Relaxed crystal structures

Mn3N4 (Pnma), relaxed in r2SCAN:
{"group": "Pnma", "cell": {"a": 9.836, "b": 5.701, "c": 4.769}, "sites": [["Mn", "4a", 0, 0, 0], ["Mn", "4c", 0.0929, 0.25, 0.4202], ["Mn", "4c", 0.2629, 0.25, 0.9928], ["N", "4c", 0.0884, 0.25, 0.7992], ["N", "4c", 0.4292, 0.25, 0.2431], ["N", "8d", 0.1675, 0.0066, 0.2381]]}
